Relaxed structures from a DFT study of one Rh atom on free-standing monolayer 1H-MoS2 with three empty S columns about one ring

They can include metastable forms and reference structures, such as a clean host or a free molecule. Learned potentials proposed many of the starting structures, and made any amorphous part.

A slab (Mo27RhS48, net moment 1 μB), relaxed in r2SCAN+rVV10:
76
Lattice="14.2758 8.2421 0 -14.2758 8.2421 0 0 0 17" pbc="T T F"
S 0.067 3.434 6.915
S -1.555 11.904 6.946
S -3.018 14.658 6.858
S -3.133 3.569 7.011
S 3.182 3.603 6.978
S -1.568 6.316 7
S -8.04 6.449 7.028
S -4.78 6.378 7.003
S 1.607 6.374 6.987
S 4.784 6.422 6.988
S 7.996 6.44 6.985
S -11.416 6.62 7.017
S -6.371 9.14 6.992
S -3.166 9.112 6.984
S 0.011 9.13 6.992
S -9.625 9.18 6.994
S 3.161 9.187 6.999
S 6.346 9.194 7.004
S 9.615 9.171 6.998
S -7.911 11.908 6.987
S -4.747 11.877 6.961
S 7.9 11.918 7.016
S 1.49 12.016 7.003
S 4.651 11.991 7.035
Mo -1.328 15.222 8.344
Mo 0.404 1.719 8.478
Mo -1.538 4.446 8.541
Mo 1.612 4.509 8.52
Mo 4.784 4.58 8.539
Mo -3.166 7.275 8.543
Mo 0.016 7.277 8.539
Mo 3.183 7.326 8.544
Mo 6.38 7.342 8.54
Mo 9.634 7.342 8.522
Mo -1.578 10.044 8.534
Mo -7.952 10.081 8.546
Mo -4.756 10.052 8.534
Mo 1.56 10.101 8.549
Mo 7.957 10.072 8.548
Mo -6.302 12.827 8.525
Mo -3.137 12.805 8.484
Mo -0.131 12.931 8.527
Mo 3.083 1.825 8.553
Mo -4.748 4.546 8.551
Mo -6.385 7.32 8.556
Mo -9.669 7.399 8.573
Mo -12.809 7.669 8.592
Mo 11.197 10.009 8.559
Mo 4.729 10.115 8.558
Mo 3.021 12.947 8.577
Mo 6.282 12.855 8.564
Rh 13.185 8.746 9.991
S -2.89 14.708 10.016
S 0.087 3.394 10.085
S -3.113 3.561 10.091
S 3.173 3.624 10.1
S -1.561 6.315 10.081
S -4.769 6.382 10.099
S 1.601 6.356 10.085
S 4.788 6.418 10.094
S 8.019 6.431 10.073
S -8.025 6.452 10.102
S -11.396 6.619 10.142
S -3.163 9.124 10.089
S 0.002 9.128 10.089
S 9.63 9.137 10.087
S -9.614 9.203 10.116
S -6.359 9.157 10.099
S 3.152 9.176 10.102
S 6.354 9.179 10.097
S -7.897 11.919 10.086
S -4.715 11.909 10.071
S -1.584 11.93 10.088
S 7.912 11.908 10.098
S 1.463 12.007 10.091
S 4.659 11.976 10.1

A slab (Mo27RhS48, net moment 1 μB), relaxed in r2SCAN+rVV10:
76
Lattice="14.2758 8.2421 0 -14.2758 8.2421 0 0 0 17" pbc="T T F"
S -0.051 3.407 6.902
S -3.177 3.577 6.942
S -4.79 6.414 6.949
S -1.609 6.359 6.949
S 11.346 6.582 6.923
S 6.344 9.158 6.949
S 9.602 9.172 6.941
S 4.706 11.915 6.943
S 7.894 11.915 6.949
S 1.507 11.973 6.948
S 2.955 14.732 6.915
S 3.119 3.568 6.967
S 6.351 3.676 6.965
S 1.557 6.321 6.97
S -8.014 6.443 6.965
S 4.755 6.391 6.959
S 7.999 6.445 6.968
S -0.02 9.14 6.953
S 3.141 9.141 6.951
S -9.623 9.164 6.959
S -6.362 9.185 6.959
S -3.17 9.18 6.953
S -4.691 11.972 6.97
S -1.521 12.015 6.957
Mo -0.375 1.652 8.436
Mo -1.608 4.489 8.485
Mo 1.538 4.454 8.516
Mo -4.785 4.567 8.496
Mo 4.739 4.556 8.51
Mo 7.967 4.61 8.51
Mo -6.385 7.341 8.505
Mo -3.188 7.32 8.5
Mo -0.026 7.28 8.502
Mo 3.15 7.292 8.506
Mo 6.362 7.329 8.506
Mo -9.633 7.357 8.514
Mo 9.629 7.382 8.51
Mo 12.747 7.525 8.502
Mo 11.19 10.013 8.497
Mo -7.964 10.082 8.509
Mo -4.747 10.11 8.507
Mo -1.577 10.105 8.503
Mo 1.552 10.077 8.498
Mo 4.734 10.073 8.499
Mo 7.939 10.082 8.499
Mo 6.289 12.833 8.499
Mo -3.07 12.928 8.512
Mo 3.106 12.852 8.486
Mo 0.021 12.987 8.503
Mo 1.32 15.371 8.467
Mo -11.176 10.027 8.557
Rh 1.29 0.793 10.037
S -0.091 3.372 10.048
S -3.173 3.586 10.042
S -1.61 6.345 10.042
S 1.551 6.331 10.049
S -8.009 6.431 10.05
S 7.997 6.448 10.05
S -0.019 9.14 10.048
S 4.697 11.92 10.047
S 7.896 11.914 10.047
S -4.691 11.969 10.049
S 1.52 11.971 10.044
S 3.125 3.594 10.08
S 6.355 3.677 10.056
S -4.785 6.407 10.051
S 4.756 6.397 10.057
S 11.347 6.586 10.098
S 3.14 9.149 10.05
S -9.6 9.16 10.082
S -6.357 9.182 10.055
S -3.166 9.174 10.053
S 6.344 9.165 10.052
S 9.602 9.184 10.06
S -1.512 12.012 10.054
S 2.925 14.71 10.052

A slab (Mo27RhS48, net moment 1 μB), relaxed in r2SCAN+rVV10:
76
Lattice="14.2758 8.2421 0 -14.2758 8.2421 0 0 0 17" pbc="T T F"
S 11.186 6.534 6.858
S -11.263 6.574 6.915
S 9.533 9.177 6.945
S 0.028 3.278 7.017
S -3.122 3.515 7.003
S 3.14 3.549 6.994
S -6.361 3.678 6.992
S 6.36 3.671 6.987
S -1.563 6.266 7.035
S 1.567 6.288 7.028
S -7.948 6.438 6.987
S -4.736 6.377 6.999
S 4.732 6.388 6.992
S 7.914 6.426 6.961
S -3.138 9.132 7.004
S -0.002 9.116 7.016
S 3.136 9.147 7.003
S -9.562 9.188 6.978
S -6.32 9.165 6.988
S 6.311 9.178 6.984
S -4.698 11.939 6.984
S -1.523 11.976 6.998
S 1.527 11.978 7.012
S 4.689 11.96 7
Mo 12.517 7.719 8.344
Mo -4.745 4.534 8.549
Mo 4.757 4.549 8.546
Mo -7.962 4.609 8.539
Mo 7.96 4.604 8.525
Mo -6.336 7.327 8.543
Mo 6.329 7.331 8.534
Mo -9.56 7.375 8.52
Mo 9.522 7.357 8.484
Mo -12.581 7.72 8.48
Mo 11.134 9.897 8.528
Mo -7.914 10.087 8.539
Mo -4.724 10.088 8.54
Mo -1.572 10.089 8.548
Mo 4.72 10.096 8.543
Mo 7.911 10.087 8.534
Mo -3.098 12.906 8.522
Mo 3.085 12.921 8.541
Mo 0.239 1.548 8.591
Mo -1.55 4.375 8.577
Mo 1.576 4.402 8.573
Mo 0.001 7.246 8.564
Mo -3.148 7.272 8.558
Mo 3.149 7.285 8.556
Mo -11.15 9.99 8.554
Mo 1.566 10.091 8.551
Mo -0.007 12.927 8.559
S 11.293 6.618 10.016
Rh -0.111 15.284 9.988
S 0.037 3.296 10.142
S -3.144 3.498 10.091
S 3.166 3.547 10.116
S -1.571 6.28 10.1
S 1.578 6.299 10.102
S -7.966 6.442 10.085
S -4.75 6.376 10.102
S 4.753 6.39 10.099
S 7.958 6.437 10.071
S -11.286 6.611 10.086
S -3.146 9.147 10.096
S -0.005 9.132 10.098
S 9.541 9.138 10.089
S -9.547 9.169 10.1
S -6.321 9.171 10.094
S 3.145 9.155 10.099
S 6.322 9.174 10.089
S -7.9 11.919 10.086
S 7.909 11.914 10.089
S -4.694 11.963 10.072
S -1.545 12.004 10.087
S 1.53 12 10.091
S 4.692 11.965 10.081

A slab (Mo27RhS48, net moment 3 μB), relaxed in r2SCAN+rVV10:
76
Lattice="14.2758 8.2421 0 -14.2758 8.2421 0 0 0 17" pbc="T T F"
S 0.064 3.442 6.914
S -1.559 11.91 6.946
S -3.023 14.662 6.858
S -3.136 3.575 7.01
S 3.178 3.609 6.978
S 6.361 3.671 6.986
S -1.572 6.322 6.999
S -4.784 6.384 7.002
S 1.603 6.381 6.986
S 4.78 6.428 6.987
S 7.992 6.445 6.984
S -8.045 6.455 7.028
S -11.421 6.627 7.017
S -6.376 9.145 6.991
S -3.17 9.118 6.984
S 0.007 9.136 6.992
S -9.63 9.186 6.994
S 3.156 9.193 6.998
S 6.342 9.2 7.003
S 9.612 9.177 6.997
S -4.752 11.882 6.96
S 7.896 11.924 7.015
S 1.486 12.022 7.002
S 4.646 11.997 7.035
Mo -1.331 15.223 8.343
Mo 0.399 1.728 8.479
Mo -1.541 4.452 8.54
Mo 1.609 4.516 8.52
Mo 4.78 4.586 8.539
Mo -3.17 7.281 8.542
Mo 0.012 7.283 8.539
Mo 3.18 7.333 8.543
Mo 6.376 7.348 8.539
Mo 9.629 7.348 8.521
Mo -1.582 10.049 8.534
Mo -7.956 10.086 8.546
Mo -4.76 10.057 8.533
Mo 1.556 10.107 8.548
Mo 7.953 10.078 8.547
Mo -6.307 12.833 8.524
Mo -3.142 12.81 8.484
Mo -0.135 12.936 8.528
Mo 3.078 1.831 8.554
Mo -7.998 4.619 8.563
Mo -4.752 4.552 8.55
Mo -6.39 7.326 8.555
Mo -9.673 7.405 8.573
Mo -12.813 7.675 8.593
Mo 11.194 10.014 8.558
Mo 4.725 10.121 8.557
Mo 3.016 12.954 8.576
Rh 13.182 8.748 9.988
S -2.897 14.713 10.015
S 0.085 3.404 10.086
S -3.116 3.566 10.09
S 3.168 3.631 10.1
S 6.374 3.683 10.086
S -1.565 6.321 10.08
S -4.773 6.387 10.098
S 1.598 6.363 10.084
S 4.784 6.424 10.093
S 8.015 6.437 10.072
S -8.029 6.458 10.102
S -11.4 6.625 10.142
S -3.168 9.129 10.088
S -0.001 9.134 10.089
S 9.626 9.143 10.086
S -9.619 9.209 10.116
S -6.363 9.163 10.098
S 3.149 9.182 10.101
S 6.35 9.186 10.095
S -4.72 11.915 10.07
S -1.589 11.935 10.088
S 7.909 11.913 10.097
S 1.459 12.013 10.091
S 4.655 11.983 10.1

A slab (Mo27RhS48, net moment 3 μB), relaxed in r2SCAN+rVV10:
76
Lattice="14.2758 8.2421 0 -14.2758 8.2421 0 0 0 17" pbc="T T F"
S -0.05 3.444 6.914
S -3.163 3.568 6.948
S -1.613 6.367 6.942
S -0.02 9.128 6.948
S 3.151 9.135 6.949
S -3.182 9.164 6.949
S 1.5 11.95 6.942
S 4.694 11.917 6.949
S -1.541 11.978 6.94
S 2.916 14.742 6.902
S -2.911 14.784 6.923
S 3.115 3.574 6.959
S 6.35 3.669 6.964
S 1.563 6.328 6.965
S -8.032 6.436 6.969
S -4.798 6.398 6.951
S 4.765 6.388 6.959
S 8.014 6.442 6.97
S -9.636 9.165 6.966
S -6.372 9.17 6.959
S 6.356 9.155 6.953
S 9.636 9.166 6.958
S 7.896 11.903 6.954
S -4.704 11.954 6.967
Mo 1.233 15.34 8.436
Mo -0.313 1.709 8.466
Mo -3.027 1.774 8.503
Mo -1.602 4.513 8.485
Mo 1.545 4.47 8.514
Mo -4.782 4.554 8.498
Mo 4.739 4.552 8.508
Mo 7.967 4.601 8.509
Mo -6.396 7.33 8.506
Mo -3.195 7.312 8.498
Mo -0.027 7.279 8.499
Mo 3.156 7.29 8.505
Mo 6.372 7.324 8.507
Mo -9.658 7.352 8.516
Mo 9.653 7.368 8.512
Mo -7.97 10.075 8.509
Mo -4.757 10.094 8.506
Mo -1.584 10.083 8.499
Mo 1.553 10.062 8.496
Mo 4.736 10.07 8.5
Mo 7.954 10.072 8.503
Mo 6.282 12.828 8.502
Mo -3.078 12.897 8.51
Mo -0.018 12.932 8.497
Mo 3.074 12.853 8.484
Mo -1.392 15.523 8.502
Mo 3.085 1.797 8.556
S -3.158 3.58 10.044
S 1.556 6.339 10.049
S -8.027 6.426 10.049
S -1.613 6.357 10.046
S 8.011 6.443 10.049
Rh -12.958 8.969 10.038
S -0.019 9.129 10.047
S 1.509 11.949 10.042
S 4.681 11.924 10.042
S 7.897 11.904 10.048
S -4.702 11.95 10.049
S 2.866 14.726 10.047
S -0.084 3.428 10.052
S 3.122 3.595 10.082
S 6.352 3.671 10.055
S -4.792 6.394 10.05
S 4.763 6.393 10.055
S 3.147 9.142 10.051
S -9.61 9.157 10.079
S -6.367 9.169 10.056
S -3.176 9.16 10.052
S 6.353 9.161 10.054
S 9.638 9.175 10.054
S -1.531 11.972 10.06
S -2.906 14.782 10.098
